Relaxed crystal structures

SrIn5 (P6/mmm), relaxed in r2SCAN:
{"group": "P6/mmm", "cell": {"a": 5.195, "c": 7.129}, "sites": [["Sr", "1a", 0, 0, 0], ["In", "1b", 0, 0, 0.5], ["In", "4h", "1/3", "2/3", 0.2759]]}

BaIn5 (P6/mmm), relaxed in r2SCAN:
{"group": "P6/mmm", "cell": {"a": 5.197, "c": 7.597}, "sites": [["Ba", "1a", 0, 0, 0], ["In", "1b", 0, 0, 0.5], ["In", "4h", "1/3", "2/3", 0.2918]]}

BaSn5 (P6/mmm), relaxed in r2SCAN:
{"group": "P6/mmm", "cell": {"a": 5.395, "c": 7.233}, "sites": [["Ba", "1a", 0, 0, 0], ["Sn", "1b", 0, 0, 0.5], ["Sn", "4h", "1/3", "2/3", 0.2966]]}

Li5Sn (P6/mmm), relaxed in r2SCAN:
{"group": "P6/mmm", "cell": {"a": 4.699, "c": 5.717}, "sites": [["Li", "1a", 0, 0, 0], ["Li", "4h", "1/3", "2/3", 0.2769], ["Sn", "1b", 0, 0, 0.5]]}

SrGa5 (P6/mmm), relaxed in r2SCAN:
{"group": "P6/mmm", "cell": {"a": 4.583, "c": 6.913}, "sites": [["Sr", "1a", 0, 0, 0], ["Ga", "1b", 0, 0, 0.5], ["Ga", "4h", "1/3", "2/3", 0.3028]]}
